Relaxed structures from a DFT study of an ordered monolayer of the carboxylic acid C5H10O2 (R-COOH → RCOO* + H*, R = butyl, H* on a surface anion) on bare monoclinic HfO2(001)

They can include metastable forms, forms that only their symmetry keeps from distorting, and reference structures, such as a clean host or a free molecule. Many lattices were held, and may come from another functional. Learned potentials proposed many of the starting structures, and made any amorphous part.

A slab (5 C, 10 H, 8 Hf and 18 O atoms), relaxed in rev-vdW-DF2 with the first 6 atoms held:
41
Lattice="5.0895 0 0 0 5.1842 0 0 0 36" pbc="T T F"
O 4.043 3.686 1
O 1.29 1.035 1.263
Hf 2.806 4.949 1.895
Hf 0.106 2.399 2.099
O 1.55 3.67 2.667
O 3.633 1.3 2.998
O 3.936 3.967 3.574
O 0.867 1.608 4.002
Hf 2.474 2.814 4.465
Hf 4.746 0.224 4.829
O 1.249 4.19 5.282
O 3.179 1.308 5.749
O 3.606 3.852 6.158
O 0.431 0.964 6.686
Hf 2.074 4.961 7.106
Hf 4.31 2.378 7.471
O 0.865 3.538 7.911
O 2.768 1.311 8.392
O 3.19 3.961 8.79
O 0.008 1.588 9.315
Hf 1.642 2.751 9.75
Hf 3.948 0.18 10.128
O 0.486 4.204 10.564
H 1.446 0.232 10.89
O 2.146 0.969 10.894
O 3.124 3.385 11.327
O 4.391 1.585 11.893
C 3.962 2.75 12.112
H 4.479 4.558 13.08
H 1.305 2.694 13.155
C 4.405 3.493 13.348
C 0.617 2.979 13.969
H 3.568 3.426 14.071
H 4.97 0.997 14.415
H 1.097 3.812 14.512
H 2.392 0.893 14.57
C 0.443 1.797 14.924
C 1.783 1.256 15.416
H 4.915 2.112 15.786
H 2.363 2.039 15.932
H 1.654 0.422 16.124

A slab (5 C, 10 H, 8 Hf and 18 O atoms), relaxed in rev-vdW-DF2 with the first 6 atoms held:
41
Lattice="5.0895 0 0 0 5.1842 0 0 0 36" pbc="T T F"
O 4.043 3.686 1
O 1.29 1.035 1.263
Hf 2.806 4.949 1.895
Hf 0.106 2.399 2.099
O 1.55 3.67 2.667
O 3.633 1.3 2.998
O 3.942 3.971 3.566
O 0.851 1.623 4.027
Hf 2.49 2.802 4.457
Hf 4.747 0.212 4.838
O 1.278 4.211 5.251
O 3.17 1.289 5.745
O 3.627 3.819 6.134
O 0.387 0.892 6.759
Hf 2.085 4.938 7.08
Hf 4.323 2.391 7.489
O 0.923 3.458 7.836
O 2.753 1.296 8.376
O 3.221 3.96 8.747
O 4.998 1.772 9.486
Hf 1.689 2.726 9.743
Hf 3.809 0.245 10.088
O 0.575 4.37 10.432
H 1.176 5.09 10.819
O 2.24 1.178 10.885
O 3.004 3.721 11.31
O 4.157 0.039 12.409
C 3.544 4.12 12.435
H 1.721 2.127 13.083
H 4.169 2.391 13.417
C 3.489 3.237 13.637
C 2.104 2.666 13.966
H 1.404 3.492 14.188
H 3.911 3.791 14.491
H 0.386 0.587 14.641
H 2.903 0.903 14.903
C 2.183 1.703 15.154
C 0.834 1.087 15.516
H 0.124 1.855 15.861
H 2.602 2.23 16.032
H 0.936 0.343 16.323

A slab (5 C, 10 H, 8 Hf and 18 O atoms), relaxed in rev-vdW-DF2 with the first 6 atoms held:
41
Lattice="5.0895 0 0 0 5.1842 0 0 0 36" pbc="T T F"
O 4.043 3.686 1
O 1.29 1.035 1.263
Hf 2.806 4.949 1.895
Hf 0.106 2.399 2.099
O 1.55 3.67 2.667
O 3.633 1.3 2.998
O 3.942 3.972 3.565
O 0.85 1.624 4.028
Hf 2.489 2.803 4.456
Hf 4.746 0.213 4.838
O 1.279 4.213 5.25
O 3.169 1.29 5.746
O 3.627 3.82 6.131
O 0.386 0.892 6.76
Hf 2.086 4.939 7.078
Hf 4.324 2.394 7.489
O 0.924 3.457 7.833
O 2.753 1.297 8.38
O 3.222 3.964 8.739
O 5.001 1.774 9.487
Hf 1.692 2.724 9.741
Hf 3.81 0.247 10.086
O 0.58 4.375 10.426
H 1.178 5.094 10.817
O 2.247 1.182 10.896
O 3.015 3.715 11.28
O 4.154 0.007 12.421
C 3.536 4.093 12.419
H 0.224 2.182 13.162
H 2.798 2.341 13.351
C 3.447 3.192 13.608
C 4.843 2.691 14.022
H 0.389 3.556 14.28
H 2.992 3.755 14.443
H 1.463 0.604 14.668
H 4.058 0.907 14.931
C 4.762 1.714 15.195
C 1.029 1.109 15.548
H 1.742 1.881 15.875
H 4.337 2.229 16.077
H 0.943 0.367 16.359

A slab (10 C, 20 H, 24 Hf and 52 O atoms), relaxed in rev-vdW-DF2 with the first 18 atoms held:
106
Lattice="-10.179 5.1842 0 -5.0895 -5.1842 0 0 0 36" pbc="T T F"
O -11.226 -1.498 1
O -6.136 -1.498 1
O -11.226 3.686 1
O -13.978 1.035 1.263
O -8.889 1.035 1.263
O -3.799 1.035 1.263
Hf -12.462 -0.235 1.895
Hf -7.373 -0.235 1.895
Hf -2.283 -0.235 1.895
Hf -4.983 -2.785 2.099
Hf -10.072 2.399 2.099
Hf -4.983 2.399 2.099
O -8.629 -1.515 2.667
O -3.539 -1.515 2.667
O -8.629 3.67 2.667
O -6.546 -3.885 2.998
O -11.635 1.299 2.998
O -6.546 1.299 2.998
O -11.337 -1.217 3.557
O -6.24 -1.235 3.584
O -11.343 3.969 3.588
O -4.208 -3.614 3.989
O -9.3 1.597 3.962
O -4.196 1.568 3.988
Hf -7.704 2.807 4.447
Hf -7.698 -2.387 4.478
Hf -2.607 -2.406 4.47
Hf -5.436 -4.965 4.849
Hf -10.523 0.24 4.81
Hf -5.406 0.201 4.821
O -8.943 -1.005 5.269
O -8.971 4.137 5.34
O -3.887 -1.113 5.367
O -6.955 1.293 5.679
O -7.005 -3.91 5.761
O -12.095 1.287 5.753
O -11.668 -1.333 6.102
O -6.595 -1.366 6.193
O -1.479 -1.348 6.168
O -9.693 1.066 6.589
O -4.623 -4.153 6.7
O -4.616 0.967 6.655
Hf -3.041 -0.303 7.121
Hf -13.196 -0.246 7.108
Hf -8.097 -0.164 7.051
Hf -5.802 2.428 7.405
Hf -5.904 -2.84 7.546
Hf -10.923 2.406 7.538
O -9.334 -1.493 7.909
O -9.341 3.652 8.11
O -4.491 -1.404 8.178
O -7.36 1.361 8.239
O -7.483 -3.927 8.355
O -12.509 1.257 8.405
O -11.959 -1.308 8.677
O -1.918 -1.359 8.76
O -6.977 -1.249 8.89
O -9.994 1.475 9.198
O -4.983 1.686 9.301
O -5.134 -3.692 9.403
Hf -8.329 2.567 9.672
Hf -8.653 -2.142 9.82
Hf -3.413 -2.609 9.883
Hf -5.565 -0.111 9.885
Hf -11.312 0.159 10.039
Hf -1.68 0.346 10.112
O -3.645 -0.607 10.475
O -9.76 -0.865 10.792
O -7.168 1.107 10.761
O -7.615 -3.334 11.027
O -12.812 -1.045 10.97
O -12.287 1.626 10.99
O -9.562 2.486 11.534
O -10.817 4.339 11.457
H -7.477 0.818 11.641
O -6.007 -0.982 11.744
H -13.31 -0.715 11.736
O -4.591 -2.739 11.821
C -10.452 3.229 12.027
C -5.509 -2.033 12.321
H -10.801 0.771 13.131
H -12.154 2.984 13.221
C -11.064 2.898 13.361
H -5.612 -4.46 13.517
H -7.207 -2.413 13.469
C -6.121 -2.378 13.655
H -8.531 1.839 13.718
C -10.67 1.533 13.919
H -8.922 -0.636 13.958
H -10.784 3.71 14.058
H -3.527 -3.223 14.205
C -5.632 -3.675 14.292
H -5.956 -1.511 14.323
C -9.243 1.453 14.469
H -11.374 1.267 14.725
H -13.795 -0.461 14.784
C -8.866 0.02 14.843
H -6.373 -3.995 15.048
C -4.258 -3.565 14.956
H -7.845 -0.041 15.25
H -9.152 2.112 15.351
H -9.555 -0.386 15.603
C -13.969 0.298 15.565
H -4.3 -2.784 15.739
H -13.028 0.415 16.125
H -14.721 -0.107 16.262

A slab (10 C, 20 H, 24 Hf and 52 O atoms), relaxed in rev-vdW-DF2 with the first 18 atoms held:
106
Lattice="-10.179 5.1842 0 -5.0895 -5.1842 0 0 0 36" pbc="T T F"
O -11.226 -1.498 1
O -6.136 -1.498 1
O -11.226 3.686 1
O -13.978 1.035 1.263
O -8.889 1.035 1.263
O -3.799 1.035 1.263
Hf -12.462 -0.235 1.895
Hf -7.373 -0.235 1.895
Hf -2.283 -0.235 1.895
Hf -4.983 -2.785 2.099
Hf -10.072 2.399 2.099
Hf -4.983 2.399 2.099
O -8.629 -1.515 2.667
O -3.539 -1.515 2.667
O -8.629 3.67 2.667
O -6.546 -3.885 2.998
O -11.635 1.299 2.998
O -6.546 1.299 2.998
O -11.342 -1.214 3.586
O -6.248 -1.216 3.559
O -11.331 3.95 3.583
O -4.196 -3.616 3.986
O -9.297 1.571 3.989
O -4.212 1.597 3.963
Hf -7.707 -2.373 4.449
Hf -2.611 -2.385 4.476
Hf -7.697 2.781 4.47
Hf -5.409 -4.98 4.819
Hf -10.527 0.222 4.849
Hf -5.436 0.242 4.812
O -8.973 -1.044 5.341
O -3.854 -1.003 5.267
O -8.978 4.074 5.365
O -6.957 -3.887 5.679
O -12.096 1.276 5.761
O -7.006 1.292 5.757
O -6.582 -1.327 6.104
O -1.505 -1.364 6.19
O -11.659 -1.344 6.167
O -4.606 1.066 6.593
O -4.617 -4.214 6.652
O -9.713 1.035 6.701
Hf -13.222 -0.299 7.117
Hf -8.111 -0.247 7.114
Hf -3.008 -0.165 7.052
Hf -5.809 -2.753 7.404
Hf -10.994 2.348 7.544
Hf -5.839 2.405 7.537
O -4.249 -1.492 7.905
O -9.346 -1.533 8.107
O -7.364 -3.824 8.24
O -9.59 3.794 8.182
O -12.568 1.256 8.352
O -7.423 1.254 8.413
O -6.87 -1.312 8.681
O -12.106 -1.361 8.755
O -1.897 -1.248 8.877
O -4.913 1.481 9.204
O -4.977 -3.499 9.289
O -10.223 1.499 9.408
Hf -8.337 -2.62 9.679
Hf -3.563 -2.146 9.813
Hf -0.47 -0.112 9.859
Hf -8.501 2.575 9.897
Hf -6.227 0.159 10.045
Hf -11.855 0.34 10.105
O -13.825 -0.609 10.476
O -7.157 -4.065 10.756
O -4.68 -0.878 10.788
O -7.773 -1.009 10.946
O -7.191 1.632 11.003
O -12.709 1.839 11.021
O -10.804 -0.886 11.415
O -9.549 -2.737 11.575
H -2.376 0.835 11.638
H -8.29 -0.642 11.682
O -11.107 4.176 11.691
O -9.682 2.434 11.848
C -10.451 -1.98 12.027
C -10.633 3.136 12.296
H -3.008 -1.592 13.053
H -7.04 3.073 13.315
C -5.948 2.955 13.389
H -11.516 1.698 13.552
C -11.278 2.773 13.613
H -8.403 -1.455 13.707
H -5.727 1.917 13.681
C -2.356 -1.61 13.942
H -10.645 -0.204 14.04
H -2.086 -0.558 14.154
C -10.453 -1.228 14.405
H -10.509 2.871 14.402
H -5.077 -1.422 14.464
C -8.954 -1.4 14.664
H -3.387 -3.244 14.896
H -8.495 0.702 14.986
C -3.146 -2.186 15.115
H -8.779 -2.373 15.159
C -4.44 -1.411 15.365
H -11.005 -1.33 15.356
C -8.382 -0.262 15.509
H -4.228 -0.356 15.609
H -7.312 -0.409 15.716
H -2.525 -2.192 16.03
H -5.018 -1.837 16.199
H -8.904 -0.183 16.476

A slab (10 C, 20 H, 24 Hf and 52 O atoms), relaxed in rev-vdW-DF2 with the first 18 atoms held:
106
Lattice="-10.179 5.1842 0 -5.0895 -5.1842 0 0 0 36" pbc="T T F"
O -11.226 -1.498 1
O -6.136 -1.498 1
O -11.226 3.686 1
O -13.978 1.035 1.263
O -8.889 1.035 1.263
O -3.799 1.035 1.263
Hf -12.462 -0.235 1.895
Hf -7.373 -0.235 1.895
Hf -2.283 -0.235 1.895
Hf -4.983 -2.785 2.099
Hf -10.072 2.399 2.099
Hf -4.983 2.399 2.099
O -8.629 -1.515 2.667
O -3.539 -1.515 2.667
O -8.629 3.67 2.667
O -6.546 -3.885 2.998
O -11.635 1.299 2.998
O -6.546 1.299 2.998
O -11.346 -1.212 3.593
O -6.242 -1.215 3.552
O -11.327 3.949 3.582
O -4.2 -3.611 4
O -9.306 1.581 3.993
O -4.218 1.606 3.976
Hf -7.701 -2.374 4.441
Hf -2.604 -2.39 4.479
Hf -7.699 2.781 4.475
Hf -5.404 -4.993 4.823
Hf -5.435 0.238 4.811
Hf -10.528 0.223 4.851
O -8.956 -1.021 5.312
O -3.842 -0.994 5.259
O -8.965 4.081 5.371
O -6.957 -3.9 5.662
O -7.016 1.281 5.745
O -12.102 1.269 5.771
O -6.574 -1.339 6.088
O -11.656 -1.358 6.19
O -1.499 -1.377 6.188
O -4.641 1.026 6.628
O -4.636 -4.242 6.688
O -9.716 1.033 6.704
Hf -3.003 -0.168 7.045
Hf -13.222 -0.313 7.148
Hf -8.089 -0.216 7.083
Hf -5.81 -2.758 7.387
Hf -11.001 2.335 7.553
Hf -5.816 2.419 7.567
O -4.239 -1.522 7.885
O -9.303 -1.552 8.024
O -7.396 -3.776 8.18
O -9.57 3.745 8.181
O -12.59 1.259 8.376
O -7.404 1.268 8.428
O -6.874 -1.251 8.661
O -12.086 -1.354 8.794
O -1.891 -1.234 8.859
O -4.884 1.531 9.294
O -5.08 -3.456 9.366
O -10.225 1.478 9.421
Hf -8.279 -2.551 9.64
Hf -3.552 -2.176 9.785
Hf -0.511 -0.108 9.903
Hf -8.506 2.562 9.916
Hf -6.181 0.161 10.052
Hf -11.832 0.319 10.153
O -13.855 -0.609 10.457
O -9.922 -1.378 10.742
O -2.28 1.015 10.74
O -4.5 -0.767 10.76
O -7.198 1.56 11.02
O -12.703 1.845 11
O -7.304 -1.347 11.102
H -2.962 0.371 11.066
O -11.117 4.141 11.702
O -9.672 2.416 11.847
C -10.438 -1.35 11.917
H -7.573 -1.226 12.029
O -11.385 -0.514 12.13
C -10.63 3.103 12.304
H -9.112 -2.846 12.708
C -9.979 -2.244 13.035
H -3.044 -1.818 13.018
H -5.725 2.24 13.217
H -8.677 0.193 13.258
H -11.411 1.632 13.593
C -11.263 2.725 13.62
C -2.397 -1.733 13.907
H -7.567 -1.048 13.915
H -2.205 -0.654 14.049
C -8.49 -0.468 14.126
C -9.659 -1.442 14.307
H -5.129 -1.743 14.388
H -10.511 2.918 14.41
H -10.562 -0.882 14.604
H -13.478 1.807 14.973
C -3.152 -2.29 15.113
H -9.435 -2.149 15.125
H -7.405 1.099 15.192
C -4.511 -1.611 15.292
C -8.239 0.399 15.359
H -4.393 -0.526 15.457
H -9.133 0.994 15.604
H -2.547 -2.173 16.031
H -5.067 -2.022 16.149
H -7.992 -0.218 16.238

A slab (10 C, 20 H, 24 Hf and 52 O atoms), relaxed in rev-vdW-DF2 with the first 18 atoms held:
106
Lattice="-10.179 5.1842 0 -5.0895 -5.1842 0 0 0 36" pbc="T T F"
O -11.226 -1.498 1
O -6.136 -1.498 1
O -11.226 3.686 1
O -13.978 1.035 1.263
O -8.889 1.035 1.263
O -3.799 1.035 1.263
Hf -12.462 -0.235 1.895
Hf -7.373 -0.235 1.895
Hf -2.283 -0.235 1.895
Hf -4.983 -2.785 2.099
Hf -10.072 2.399 2.099
Hf -4.983 2.399 2.099
O -8.629 -1.515 2.667
O -3.539 -1.515 2.667
O -8.629 3.67 2.667
O -6.546 -3.885 2.998
O -11.635 1.299 2.998
O -6.546 1.299 2.998
O -11.333 -1.209 3.566
O -6.234 -1.225 3.572
O -11.337 3.969 3.587
O -4.224 -3.584 4.003
O -9.325 1.624 4.01
O -4.221 1.602 4.013
Hf -7.689 -2.385 4.463
Hf -2.606 -2.393 4.47
Hf -7.704 2.813 4.451
Hf -5.423 -4.969 4.839
Hf -10.535 0.234 4.827
Hf -5.42 0.205 4.833
O -8.904 -0.956 5.227
O -3.838 -1.032 5.304
O -8.927 4.182 5.287
O -6.993 -3.9 5.748
O -12.104 1.29 5.738
O -6.996 1.3 5.731
O -11.657 -1.341 6.124
O -6.564 -1.36 6.158
O -1.468 -1.364 6.196
O -4.637 -4.228 6.712
O -9.776 0.948 6.728
O -4.671 0.929 6.702
Hf -3.009 -0.255 7.11
Hf -13.175 -0.243 7.113
Hf -8.123 -0.239 7.055
Hf -5.891 2.381 7.42
Hf -5.828 -2.815 7.504
Hf -10.927 2.405 7.553
O -9.318 -1.685 7.776
O -9.243 3.483 7.927
O -4.276 -1.562 8.001
O -7.412 -3.909 8.37
O -12.434 1.248 8.389
O -7.426 1.281 8.353
O -12.006 -1.276 8.776
O -7.01 -1.282 8.775
O -1.911 -1.225 8.85
O -5.097 1.637 9.338
O -5.064 -3.549 9.375
O -10.16 1.701 9.538
Hf -8.539 -2.475 9.632
Hf -8.393 2.653 9.794
Hf -3.511 -2.318 9.916
Hf -6.2 0.137 9.984
Hf -11.47 0.271 10.108
Hf -1.242 0.298 10.16
O -9.503 -0.864 10.501
O -9.579 4.293 10.495
O -4.847 -1.06 10.753
O -7.572 -3.532 10.945
H -8.905 -0.164 10.905
O -12.954 1.276 10.92
H -14.103 -0.217 10.962
O -7.649 1.055 10.953
O -12.23 -1.473 11.303
O -2.215 -1.274 11.406
C -11.682 -1.103 12.44
O -11.08 -0.002 12.437
C -1.57 -0.973 12.506
O -0.846 0.057 12.463
H -5.37 1.751 12.478
H -10.077 2.154 13.143
H -4.294 -0.368 13.393
C -5.406 2.191 13.492
H -12.574 2.512 13.465
H -7.547 2.54 13.536
H -9.562 -2.414 13.611
C -6.622 3.134 13.589
C -11.838 3.3 13.688
C -10.474 2.678 14.03
H -9.762 3.482 14.285
C -4.294 0.11 14.387
H -6.42 0.512 14.385
H -11.683 -1.486 14.534
H -9.011 0.353 14.541
H -3.339 0.651 14.502
C -5.474 1.065 14.52
H -2.015 -1.298 14.551
H -11.418 0.977 14.944
H -4.335 -0.685 15.148
C -10.604 1.684 15.184
C -9.317 0.905 15.445
H -5.507 1.499 15.537
H -8.491 1.577 15.729
H -10.915 2.222 16.098
H -9.444 0.176 16.262
